Relaxed structures: GaAs0.6875Sb0.3125/AlAs0.9375Sb0.0625 on AlAs0.875Sb0.125(001)

Each layer is strained to the substrate's lattice, and an alloy is one quasirandom cell.

Bulk AlAs0.9375Sb0.0625, strained in its (001) plane (AlAs0.9375Sb0.0625), relaxed in r2SCAN+rVV10:
{"group": "P-4m2", "cell": {"a": 8.101, "c": 11.332}, "sites": [["Al", "4j", 0, 0.25, 0.1246], ["Al", "4j", 0, 0.262, 0.6325], ["Al", "4k", 0.2507, 0.5, 0.3749], ["Al", "4k", 0.2519, 0.5, 0.8773], ["As", "1a", 0, 0, 0], ["As", "1b", 0.5, 0.5, 0], ["As", "1c", 0.5, 0.5, 0.5], ["As", "2g", 0, 0.5, 0.0001], ["As", "2g", 0, 0.5, 0.4995], ["As", "8l", 0.2519, 0.2524, 0.2474], ["Sb", "1d", 0, 0, 0.5]]}

A superlattice of the two layers (24 Al, 41 As, 24 Ga and 7 Sb atoms), relaxed in r2SCAN:
96
Lattice="8.1006 0 0 0 8.1006 0 0 0 34.566" pbc="T T T"
Ga 0.077 8.085 0.733
Ga 3.969 8.097 0.704
Ga 0.004 4.065 0.833
Ga 4.047 4.052 0.809
As 2.034 4.059 2.241
As 2.034 8.092 2.192
Sb 6.064 8.09 2.235
As 6.068 4.057 2.253
Ga 2.027 2.006 3.62
Ga 2.04 6.095 3.645
Ga 6.071 2.105 3.733
Ga 6.061 5.991 3.757
As 0.033 2.023 5.077
As 4.015 2.023 5.089
As 0.034 6.079 5.087
As 4.016 6.076 5.141
Ga 0.007 0.003 6.517
Ga 0.093 4.049 6.459
Ga 3.948 4.023 6.503
Ga 4.043 0.027 6.559
As 2.006 0.02 7.971
As 6.097 0.035 7.969
As 2 4.025 7.962
Sb 6.091 4.037 7.987
Ga 2.021 6.058 9.327
Ga 1.951 2.038 9.424
Ga 6.075 6.19 9.44
Ga 6.177 1.935 9.536
As 0.049 2.027 10.999
Sb 4.025 2.02 11.005
Sb 0.037 6.08 10.99
Sb 4.01 6.075 10.997
Ga 0.118 0.093 12.493
Ga 0.003 3.968 12.542
Ga 4.057 4.045 12.632
Ga 3.914 8.099 12.594
Sb 6.092 0.014 13.998
As 2.008 4.031 14.008
As 6.1 4.023 14.019
As 1.989 0.02 14.065
Ga 1.998 6.057 15.436
Ga 2.021 2.044 15.472
Ga 6.077 2.1 15.535
Ga 6.102 5.988 15.492
As 0.015 2.045 16.922
As 4.034 2.046 16.91
As 0.014 6.051 16.911
As 4.036 6.054 16.856
Al 0.018 4.051 18.337
Al 4.031 4.065 18.308
Al 0.001 8.096 18.294
Al 4.049 8.085 18.268
As 2.034 4.058 19.742
As 6.065 4.058 19.708
As 2.034 8.09 19.698
As 6.066 8.091 19.694
Al 2.04 2.015 21.114
Al 6.06 2.022 21.102
Al 2.028 6.084 21.14
Al 6.072 6.077 21.128
As 4.053 2.021 22.543
As 8.097 2.021 22.485
As 8.097 6.078 22.541
As 4.053 6.079 22.553
Al 8.098 0.027 23.921
Al 8.1 4.022 23.917
Al 4.051 0.002 23.964
Al 4.05 4.047 23.959
As 2.004 0.024 25.351
As 6.096 0.024 25.35
As 2.004 4.026 25.351
As 6.096 4.026 25.351
Al 1.925 6.076 26.719
Al 6.175 6.078 26.715
Al 2.018 2.024 26.809
Al 6.082 2.022 26.806
As 4.052 2.019 28.227
As 8.097 2.02 28.23
Sb 4.053 6.081 28.229
As 8.097 6.08 28.234
Al 8.091 4.043 29.643
Al -0.001 0.007 29.663
Al 4.059 3.951 29.732
Al 4.05 0.099 29.753
As 2.001 0.02 31.124
As 6.099 0.02 31.127
As 2.001 4.03 31.073
As 6.099 4.03 31.113
Al 1.999 2.052 32.524
Al 2.022 6.048 32.484
Al 6.077 6.07 32.513
Al 6.101 2.03 32.553
As 4.035 2.05 33.911
As 0.015 6.05 33.912
As 4.035 6.048 33.9
As 0.015 2.05 33.966
